Relaxed surfaces of BS3Mo (P-3m1)

Miller indices refer to the conventional cell with roughly a = 3.1 Å, c = 18.9 Å. A slab's termination, or an adsorbate's site, needn't be the most stable one. Unless it was free, the lattice is the bulk crystal's, which may come from another functional.

A (0001) slab (2 B, 2 Mo and 6 S atoms), relaxed in r2SCAN+rVV10 with the first 3 atoms held:
10
Lattice="3.1287 0 0 -1.5643 2.7095 0 0 0 30.5455" pbc="T T F"
S 1.564 0.903 13.859
Mo 0 1.806 15.429
S 1.564 0.903 16.999
S 1.564 0.903 7.29
B 0 0 8.107
B 0 0 9.802
S 0 1.806 10.619
S 0 1.806 20.115
Mo 1.564 0.903 21.685
S 0 1.806 23.256

A (0001) slab (2 B, 2 Mo and 6 S atoms), relaxed in r2SCAN+rVV10:
10
Lattice="3.1287 0 0 -1.5643 2.7095 0 0 0 30.6698" pbc="T T F"
S 0 1.806 7.29
Mo 1.564 0.903 8.86
S 0 1.806 10.431
S 1.564 0.903 13.67
B 0 0 14.487
B 0 0 16.183
S 0 1.806 16.999
S 1.564 0.903 20.239
Mo 0 1.806 21.809
S 1.564 0.903 23.38
